Relaxed structures: amorphous Si8Te52S40

A learned potential made each cell by melting and quenching, and DFT then relaxed it at 0 K.

A cell of the glass, with its volume free (40 S, 8 Si and 52 Te atoms), relaxed in r2SCAN+rVV10:
100
Lattice="14.6157 0 0 0 14.6157 0 0 0 14.6157" pbc="T T T"
Te 5.912 0.831 0.023
S 12.54 10.747 0.022
S 7.395 6.232 0.244
S 1.373 8.892 0.285
S 11.085 4.077 0.452
Te 0.496 3.203 0.63
Te 11.325 6.467 0.881
Si 3.384 9.341 0.967
S 3.954 11.34 1.091
S 12.242 14.073 1.403
S 0.536 12.13 1.582
Si 13.045 12.072 1.583
S 9.651 9.951 1.719
Te 7.157 4.425 1.781
Te 12.103 2.866 2.235
S 3.327 14.402 2.23
Te 0.088 6.254 2.541
Te 2.404 2.825 2.683
Te 7.298 10.191 2.726
Te 2.805 5.612 2.898
S 3.735 8.561 2.933
Te 12.434 9.076 2.923
Te 8.718 13.733 3.039
Te 0.877 14.031 3.226
S 12.82 14.507 3.342
S 9.05 5.108 3.372
S 12.16 11.456 3.456
Te 4.365 10.883 3.64
Te 6.908 1.02 3.941
Te 7.03 7.754 4.036
Te 9.865 2.989 4.067
Te 0.339 9.059 4.275
Te 4.54 14.124 4.27
Te 13.679 4.772 4.665
Te 8.402 11.834 5.008
Te 5.4 4.675 5.184
Te 14.403 11.672 5.254
Te 0.852 1.372 5.982
S 4.878 10.088 6.137
S 11.452 0.977 6.25
S 11.915 7.741 6.5
S 1.933 11.764 6.5
Te 0.428 6.162 6.714
Te 7.68 8.42 6.658
Te 2.686 9.421 6.674
Te 7.278 3.2 6.826
S 4.312 5.834 6.981
S 11.412 10.966 6.979
Te 9.767 6.645 7.307
Te 9.049 13.811 7.263
Te 13.366 14.496 7.406
S 2.485 0.585 7.555
Te 5.332 13.91 7.595
Te 2.384 4.502 7.718
Te 12.595 4.257 7.866
Si 12.178 9.24 7.948
Te 10.489 2.381 8.115
S 14.26 9.321 8.444
Te 5.704 1.805 8.626
S 7.254 12.847 8.618
Te 11.22 12.566 8.843
Te 1.254 13.176 8.854
Te 7.535 5.278 8.984
Te 14.385 2.965 9.523
S 7.812 9.795 9.595
S 4.3 10.773 9.584
S 11.038 9.206 9.763
Te 13.987 11.159 10.024
S 9.095 3.934 10.15
S 2.301 6.783 10.295
Te 11.31 6.943 10.529
Si 5.963 9.84 10.564
S 5.584 7.796 11.011
S 0.613 14.434 11
Te 11.042 0.499 11.122
S 3.002 3.388 11.063
Te 8.073 7.532 11.104
S 4.238 14.043 11.113
Si 4.238 11.915 11.379
S 14.377 4.443 11.471
Si 1.83 5.066 11.53
S 1.746 8.375 11.533
Te 8.485 0.349 11.919
Te 5.401 4.109 11.852
Si 2.337 13.84 12.069
S 5.957 11.125 12.332
S 12.57 8.073 12.415
S 2.394 11.73 12.435
Te 9.317 11.73 12.698
Te 8.222 5.056 12.808
Te 12.051 12.404 12.83
Si 2.464 7.774 13.45
S 2.141 5.667 13.569
S 2.561 0.431 13.788
S 13.127 6.783 13.831
Te 9.258 9.335 14.048
S 4.435 8.215 14.108
Te 4.8 3.366 14.432
Te 8.545 1.532 14.451
Te 0.259 0.581 14.589

A cell of the glass, with its volume free (40 S, 8 Si and 52 Te atoms), relaxed in r2SCAN+rVV10:
100
Lattice="14.8334 0 0 0 14.8334 0 0 0 14.8334" pbc="T T T"
S 12.071 3.226 0.016
Te 13.758 10.467 0.242
Te 13.426 0.018 0.617
Te 7.353 6.675 0.74
Te 7.772 13.524 0.754
Te 5.177 14.233 1.033
S 0.58 4.006 1.179
Te 10.44 4.666 1.209
Si 13.355 3.782 1.644
Te 1.378 1.794 1.804
Te 8.94 0.926 1.995
S 3.921 8.54 2.035
S 12.516 5.7 2.099
Te 0.119 7.86 2.327
S 10.591 11.914 2.253
Te 12.129 10.037 2.376
Te 9.294 7.276 2.703
Te 5.857 4.497 2.849
Te 2.002 9.796 2.928
Te 7.251 10.365 2.882
S 13.07 2.363 3.206
Te 4.29 12.566 3.213
Te 5.499 8.492 3.842
S 4.189 3.058 3.872
Te 10.744 3.219 4.019
S 0.228 6.065 4.003
Te 11.361 13.468 4.019
S 3.16 14.469 4.053
Te 7.176 1.05 4.24
S 8.318 6.584 4.735
S 14.542 11.431 4.7
Te 6.889 12.444 4.652
Te 7.848 3.974 4.756
S 3.361 6.195 5.321
Te 13.186 6.148 5.503
Si 3.447 4.075 5.59
Te 0.638 13.483 5.721
S 1.559 3.116 5.827
Te 0.4 9.482 5.992
Te 9.65 12.527 5.983
S 8.482 0.483 6.088
S 11.11 10.458 6.088
Te 4.425 0.18 6.451
Te 12.606 2.924 6.465
Te 11.656 0.27 6.822
Te 9.832 8.618 6.896
Si 4.372 6.136 7.204
S 4.421 10.351 7.204
S 6.175 7.26 7.332
Te 2.041 1.285 7.399
S 4.62 4.038 7.395
Te 0.138 6.302 7.643
Te 13.764 13.723 7.857
S 14.156 10.207 8.025
Si 4.831 8.594 8.342
S 9.639 4.68 8.354
S 5.582 0.87 8.718
S 3.248 7.206 8.678
S 6.982 12.393 8.732
S 0.999 11.166 8.86
S 8.861 9.197 9.004
Si 5.196 11.262 8.971
Te 11.775 3.615 9.069
S 14.495 2.373 9.206
Te 13.547 7.692 9.486
Te 7.966 3.491 9.6
Si 5.783 13.876 9.715
S 3.947 12.735 9.839
S 10.515 12.944 9.816
S 5.481 9.481 10.139
S 1.947 4.333 10.505
S 10.331 9.298 10.475
S 11.971 14.127 10.609
Si 0.826 2.515 10.894
Te 0.223 11.817 11.037
S 1.986 0.718 11.262
Te 12.863 5.626 11.303
Te 4.185 4.586 11.447
Te 9.887 11.366 11.614
S 6.629 14.264 11.643
Te 5.412 1.688 11.788
Te 8.085 4.994 11.922
Te 10.792 0.844 12.071
Te 1.759 10.027 12.458
S 14.603 2.537 12.773
Te 12.593 8.891 13.005
Te 6.012 11.497 13.042
Si 1.038 0.883 13.155
S 13.876 6.873 13.228
S 4.156 8.056 13.37
Te 6.639 8.742 13.518
S 0.126 13.894 13.801
Te 8.584 3.063 13.854
Te 3.416 11.769 13.885
Te 4.051 5.759 13.969
Te 10.204 7.741 14.188
S 8.991 9.796 14.24
Te 11.022 14.048 14.268
Te 5.956 2.296 14.402
S 2.583 1.394 14.598

A cell of the glass, with its volume free (40 S, 8 Si and 52 Te atoms), relaxed in r2SCAN+rVV10:
100
Lattice="14.6127 0 0 0 14.6127 0 0 0 14.6127" pbc="T T T"
S 0.062 9.111 0.053
Te 2.507 0.98 0.22
Te 11.142 3.5 0.268
S 13.479 3.798 0.274
Te 14.177 6.586 0.341
Te 11.631 11.374 0.3
S 10.384 13.451 0.506
S 6.949 12.325 0.829
S 13.943 13.193 0.756
S 6.29 8.858 1.133
S 3.723 11.342 1.199
Te 6.932 5.097 1.314
Te 10.254 5.876 1.437
Te 4.211 4.523 1.511
Si 5.715 10.833 1.722
S 8.306 0.732 1.903
S 0.396 9.924 1.866
Te 0.662 2.578 2.187
S 10.478 10.22 2.284
Te 4.702 1.87 2.453
Si 9.858 14.016 2.522
Te 2.672 9.3 2.634
Si 7.159 13.611 2.552
S 11.795 8.744 2.667
Te 1.43 5.757 3.037
Si 6.503 8.598 3.25
S 11.56 0.183 3.489
S 5.421 14 3.556
S 8.747 12.687 3.714
S 9.651 4.335 3.827
S 8.443 7.9 3.764
S 6.008 10.587 3.846
Te 2.285 13.121 3.917
Te 7.281 5.66 4.12
S 5.198 7.174 4.123
Te 13.331 5.203 4.267
S 1.741 7.701 4.416
S 14.53 13.327 4.353
Te 13.101 9.421 4.626
S 2.458 10.822 4.554
Te 1.511 1.906 4.795
Te 5.684 2.89 4.903
Si 10.818 0.685 5.448
S 8.883 1.591 5.526
Te 3.184 3.877 5.661
Te 10.763 5.376 5.688
S 12.511 1.82 5.947
Te 11.144 8.523 6.438
S 6.929 13.21 6.631
Te 14.474 4.852 6.754
Te 14.433 13.443 6.779
S 10.393 13.684 6.805
Si 8.467 0.022 6.915
Te 6.99 6.904 7.512
Te 0.121 10.816 7.504
S 3.19 11.845 7.496
Te 2.798 6.937 7.834
S 4.618 10.392 7.752
S 4.211 0.564 7.865
Te 12.012 10.691 8.156
Te 12.392 2.7 8.345
Si 6.093 14.257 8.299
Te 6.224 4.481 8.444
Te 13.261 6.933 8.457
S 7.734 0.931 8.722
S 0.351 1.961 8.653
Si 3.592 13.426 8.962
Te 9.91 4.463 9.114
Te 9.096 7.685 9.285
S 7.759 9.85 9.376
Te 3.609 4.909 9.452
Te 3.869 8.924 9.524
Te 11.504 0.209 9.717
Te 9.108 11.801 9.741
S 5.466 12.996 9.906
S 1.915 13.78 10.17
Te 0.208 5.725 10.465
Te 12.017 8.943 10.506
S 0.166 1.797 10.648
Te 0.372 10.174 11.144
Te 13.166 3.589 11.249
Te 9.242 4.299 11.801
Te 2.405 11.94 11.818
Te 12.83 11.874 11.815
S 8.919 1.981 12.144
Te 6.461 7.236 12.087
S 2.871 7.358 12.178
Te 11.313 0.822 12.363
Te 5.636 9.906 12.426
Te 8.582 12.265 12.392
Te 2.74 2.725 12.696
Te 5.447 3.141 12.701
Te 12.254 6.777 12.808
S 4.421 6.369 13.068
Te 14.14 13.977 13.185
S 4.124 14.048 13.375
Te 6.159 0.564 13.492
S 9.635 10.46 13.498
Te 3.199 9.385 13.667
S 10.317 7.427 14.08

A cell of the glass, with its volume free (40 S, 8 Si and 52 Te atoms), relaxed in r2SCAN+rVV10:
100
Lattice="14.655 0 0 0 14.655 0 0 0 14.655" pbc="T T T"
Te 1.88 6.343 0.089
Te 11.446 12.591 0.56
Te 10.152 1.816 0.802
Te 3.705 1.698 0.94
S 13.814 13.046 0.856
Te 13.893 6.888 1.146
S 7.618 10.304 1.211
Te 4.029 10.865 1.242
Te 14.175 0.764 1.405
S 4.63 8.485 1.437
Te 7.09 12.799 1.443
Te 11.063 4.89 1.612
Te 7.696 4.964 1.906
S 5.385 5.257 1.956
S 0.201 3.594 2.071
S 2.934 7.597 2.078
Te 10.286 7.917 2.407
Te 6.529 1.107 2.911
Te 2.366 3.722 2.966
S 8.06 7.284 2.96
Te 0.457 9.807 3.103
Te 4.129 14.451 3.722
Te 10.033 13.645 3.845
Te 12.442 4.327 3.926
Te 12.567 10.485 3.992
S 12.156 0.107 4.109
S 5.206 10.824 4.404
Te 1.635 11.908 4.535
Te 8.54 1.19 4.844
Te 11.597 7.988 4.893
Te 2.636 1.71 5.011
Te 1.718 5.782 5.007
S 5.253 7.175 5.108
S 6.439 3.782 5.182
S 3.355 10.316 5.171
Te 10.088 5.072 5.426
S 8.027 9.541 5.616
S 10.143 12.183 5.624
Si 6.355 10.751 6.231
Si 5.852 5.528 6.269
Te 11.742 1.253 6.355
Si 6.663 8.127 6.44
Te 0.023 4.274 6.492
S 6.677 12.727 6.853
Si 5.943 3.012 7.133
S 5.339 1.014 7.43
S 7.463 6.431 7.399
S 4.518 4.54 7.596
S 11.028 5.151 7.624
Te 2.05 8.342 7.604
Te 13.328 10.712 7.621
S 5.567 9.448 7.713
Te 11.732 13.51 7.795
Te 1.846 13.635 7.89
S 1.418 3.116 8.072
Te 13.965 7.995 8.097
S 3.329 11.754 8.34
S 7.66 3.055 8.388
Te 10.775 7.402 8.702
Si 7.51 12.568 8.821
Si 6.829 1.192 9.004
S 8.462 14.467 9.033
S 8.937 11.012 9.131
Te 11.959 2.574 9.211
S 2.405 10.198 9.247
Te 13.043 0.145 9.985
Te 14.079 11.633 10.139
Te 1.14 4.362 10.247
Te 3.281 6.223 10.444
S 6.131 12.083 10.374
Te 2.271 14.59 10.481
Te 3.774 2.194 10.631
S 9.241 4.498 10.8
S 5.999 1.146 10.942
S 10.097 2.672 10.915
Si 7.696 10.702 10.856
S 7.057 8.668 11.044
Te 11.139 6.146 11.151
S 11.393 9.599 11.162
S 11.918 11.601 11.236
S 5.163 4.953 11.292
Te 13.407 8.37 11.681
S 2.588 11.775 12.433
S 0.216 5.402 12.684
S 8.722 11.217 12.661
Te 2.381 8.324 12.759
S 6.179 8.958 12.919
Te 13.309 3.592 12.956
Te 0.161 1.349 13.393
Te 10.729 14.565 13.491
Te 6.159 13.672 13.707
Te 5.04 4.93 13.829
Te 8.544 5.57 13.872
Si 7.987 9.612 13.909
Te 3.391 13.845 13.921
S 3.111 3.427 14.014
S 9.412 8.067 14.091
Te 7.738 2.732 14.298
Te 13.087 9.083 14.433
Te 1.709 10.641 14.365

A cell of the glass, with its volume free (40 S, 8 Si and 52 Te atoms), relaxed in r2SCAN+rVV10:
100
Lattice="14.6337 0 0 0 14.6337 0 0 0 14.6337" pbc="T T T"
Te 2.435 11.887 0.026
Te 1.521 3.926 0.087
Te 5.459 0.588 0.377
Te 14.376 0.794 0.396
Te 5.428 4.728 0.708
Te 13.334 8.989 0.816
Te 12.415 2.607 1.077
Te 9.151 4.844 1.294
Si 9.47 12.397 1.848
S 14.122 13.518 1.912
Te 1.325 9.36 2.026
S 7.465 11.587 1.961
S 8.8 8.288 2.079
Te 4.02 12.957 2.08
S 9.617 14.475 2.285
S 4.539 3.316 2.427
Te 13.907 6.66 2.599
S 2.705 0.241 2.757
Te 2.16 4.055 2.8
S 8.338 3.315 3.065
Si 8.513 10.139 3.098
Te 13.555 3.799 3.298
S 10.334 11.186 3.402
Si 0.845 14.057 3.525
S 6.266 6.252 3.625
Te 11.541 14.615 3.818
Si 7.949 7.513 3.869
Si 7.659 4.803 4.422
Te 12.168 8.058 4.43
Te 14.07 10.701 4.421
S 1.415 12.277 4.51
S 0.002 0.875 4.747
S 7.529 9.374 4.828
S 9.237 6.171 4.884
S 3.793 5.292 5.605
S 0.243 5.711 5.579
S 2.641 8.38 5.571
Te 10.131 0.748 6.046
Te 7.806 12.604 5.989
S 6.907 3.671 6.052
Te 2.953 3.006 6.164
Si 2.104 6.392 6.218
Te 10.942 3.434 6.357
S 11.023 10.493 6.601
S 4.192 13.879 6.554
S 4.369 8.542 6.694
S 14.59 10.083 6.692
Te 12.601 6.782 6.922
Te 4.16 11.329 6.856
Te 6.386 0.106 7.027
Te 1.412 0.557 7.33
Si 12.862 10.938 7.586
Te 14.017 2.452 7.722
S 13.18 13.039 7.722
Te 8.66 3.914 7.753
S 10.367 7.378 8.08
Te 6.777 10.951 8.063
S 1.864 6.59 8.366
Si 10.672 9.414 8.431
S 3.573 3.649 8.468
Te 11.033 13.692 8.631
S 6.078 6.371 8.693
Te 2.552 11.942 9.171
Te 3.966 7.631 9.343
S 12.515 9.932 9.444
S 1.291 9.944 9.459
S 9.149 10.442 9.495
Te 4.419 1.728 9.562
S 2.273 0.626 9.715
Te 12.829 1.42 9.912
Te 6.864 13.55 10.024
S 6.477 4.991 10.057
Te 1.072 4.484 10.373
Te 13.823 6.562 10.518
S 9.471 1.444 10.73
S 5.837 9.707 10.653
Te 7.903 8.535 10.914
S 7.462 1.131 11.003
Te 11.458 12.602 11.259
Te 0.02 13.263 11.593
S 10.897 7.416 11.691
Te 3.793 5.978 11.801
Te 1.749 9.296 11.843
Te 12.069 5.118 12.048
Te 14.187 2.906 12.108
Te 10.736 0.372 12.53
Te 6.537 6.462 12.514
Te 6.593 12.183 12.639
Te 2.56 13.963 12.796
Te 14.289 10.828 12.9
Te 6.14 2.937 13.368
Te 9.082 10.273 13.392
Te 9.103 3.191 13.849
Te 10.643 7.88 14.04
S 7.327 13.976 14.147
S 4.588 9.263 14.232
S 0.33 5.963 14.587
Te 2.517 7.786 14.607
S 6.056 7.958 14.588
S 10.406 12.05 14.609

A cell of the glass, with its volume free (40 S, 8 Si and 52 Te atoms), relaxed in r2SCAN+rVV10:
100
Lattice="14.5587 0 0 0 14.5587 0 0 0 14.5587" pbc="T T T"
Te 6.882 6.387 0.043
Si 12.225 3.626 0.446
S 10.937 1.935 0.549
S 13.74 6.871 0.99
Si 0.027 4.868 1.063
S 2.673 8.22 1.201
S 1.081 1.199 1.318
S 8.021 3.862 1.262
Te 3.966 10.199 1.338
S 9.233 13.35 1.387
S 2.039 4.807 1.505
Te 11.577 12.851 1.552
S 4.422 0.161 2.204
S 5.364 6.07 2.254
S 13.065 4.046 2.362
S 10.551 6.454 2.699
S 7.809 8.642 2.745
S 12.643 9.376 2.735
Te 5.165 2.391 2.871
Te 2.311 0.013 3.309
Te 7.809 1.765 3.505
Te 1.458 8.346 3.52
Te 11.022 11.015 3.538
Si 6.365 7.279 3.619
Te 2.287 10.983 3.729
Te 6.096 12.293 3.679
Si 11.898 7.681 3.827
Si 9.135 7.431 3.918
S 13.434 0.423 4.085
Te 2.839 5.186 4.134
Te 10.932 0.261 4.511
S 13.404 6.518 4.683
S 4.956 8.46 4.701
S 7.725 6.238 4.94
Te 0.976 3.39 5.133
S 10.464 8.461 5.259
Te 6.653 10.176 5.331
Te 10.716 2.881 5.357
Te 14.35 11.737 5.606
Te 7.718 14.543 5.597
Te 4.09 13.65 5.798
S 14.197 14.211 5.814
Te 0.094 8.364 6.18
S 4.264 5.496 6.318
S 7.36 3.489 6.916
Te 4.822 3.342 7.186
Te 12.133 5.338 7.304
Te 12.548 2.361 7.36
Te 9.332 11.406 7.529
S 7.703 1.642 7.601
Te 5.379 11.113 7.592
Te 2.354 0.1 7.7
Te 1.776 10.31 7.677
Te 1.66 3.24 7.93
Te 12.391 11.081 8.174
S 11.148 0.528 8.372
Te 8.922 8.885 8.605
Te 2.372 6.273 8.69
Te 6.054 8.658 8.803
S 3.095 8.612 9.062
S 4.104 0.544 9.291
Te 9.704 1.758 9.797
Te 12.745 7.607 9.88
Te 11.305 5.205 9.978
Te 0.166 10.761 9.984
S 7.252 6.15 10.08
Te 5.152 4.122 10.319
Te 13.409 2.747 10.423
Te 10.872 11.956 10.369
Te 0.02 0.009 10.48
S 4.336 11.872 10.611
Te 2.974 2.31 10.671
S 1.11 6.089 10.838
S 6.39 12.083 10.866
Te 9.162 9.613 11.505
S 11.475 1.964 11.592
Te 8.426 6.727 12.023
S 1.961 4.687 12.064
Te 3.82 8.164 12.135
S 3.536 10.766 12.109
S 5.708 0.681 12.25
Te 12.692 11.284 12.445
Te 12.206 8.327 12.507
Si 6.722 13.428 12.516
S 8.867 13.474 12.525
S 8.394 2.924 12.68
Te 4.246 5.183 12.949
Te 13.338 14.16 12.893
Te 2.882 13.823 13.417
Te 0.23 8.116 13.789
Te 5.899 8.936 13.782
S 14.016 3.717 13.867
S 10.861 5.026 14.101
Te 6.578 2.123 14.201
S 9.295 10.277 14.18
Si 8.556 12.212 14.267
Si 9.518 3.416 14.411
S 6.417 12.491 14.417
Te 0.727 12.658 14.43
S 2.444 1.537 14.505
